Relaxed surfaces of LuSe (R3m)

Miller indices refer to the conventional cell with roughly a = 3.9 Å, c = 20.7 Å. A slab's termination, or an adsorbate's site, needn't be the most stable one. Unless it was free, the lattice is the bulk crystal's, which may come from another functional.

A (01-15) slab (6 Lu and 6 Se atoms), relaxed in RPBE with the first 7 atoms held:
12
Lattice="3.8826 0 0 1.9413 9.0943 0 0 0 21.1162" pbc="T T F"
Se 1.941 5.009 6.288
Lu 3.883 2.886 6.513
Se 3.883 0.035 6.828
Lu 3.883 6.967 6.869
Lu 1.941 0.908 9.018
Se 3.883 2.972 9.209
Lu 1.941 4.967 9.348
Se 3.883 7.126 9.593
Lu 1.941 8.126 11.452
Lu 3.883 3.094 11.9
Se 1.941 0.994 12.227
Se 1.941 5.129 12.224

A (01-15) slab (6 Lu and 6 Se atoms), relaxed in RPBE with the first 6 atoms held:
12
Lattice="3.8826 0 0 1.9413 9.0943 0 0 0 21.1162" pbc="T T F"
Se 1.941 0.99 6.384
Se 1.941 5.121 6.391
Lu 3.883 3.088 6.717
Lu 1.941 8.126 7.166
Se 3.883 7.106 9.018
Lu 1.941 4.967 9.269
Se 3.883 2.943 9.37
Lu 1.941 0.841 9.59
Lu 3.883 6.924 11.748
Se 1.941 9.091 11.787
Lu 3.883 2.846 12.065
Se 1.941 4.96 12.323

A (01-15) slab with N added as an adsorbate (12 Lu, 1 N and 12 Se atoms), relaxed in RPBE with the first 12 atoms held:
25
Lattice="7.7652 0 0 1.9413 9.0943 0 0 0 21.1162" pbc="T T F"
Se 1.941 0.99 6.384
Se 5.824 0.99 6.384
Se 1.941 5.121 6.391
Se 5.824 5.121 6.391
Lu 3.883 3.088 6.717
Lu 7.765 3.088 6.717
Lu 1.941 8.126 7.166
Lu 5.824 8.126 7.166
Se 3.883 7.106 9.018
Se 7.765 7.106 9.018
Lu 1.941 4.967 9.269
Lu 5.824 4.967 9.269
Se 7.73 2.944 9.367
Se 3.918 2.954 9.378
Lu 5.825 0.814 9.627
Lu 1.937 0.867 9.898
N 1.941 2.051 11.706
Lu 7.756 6.849 11.75
Lu 3.901 6.939 11.793
Se 9.58 8.938 11.844
Se 5.946 8.925 11.878
Lu 3.774 2.831 12.101
Lu 7.88 2.859 12.08
Se 5.799 4.96 12.445
Se 1.978 5.093 12.546
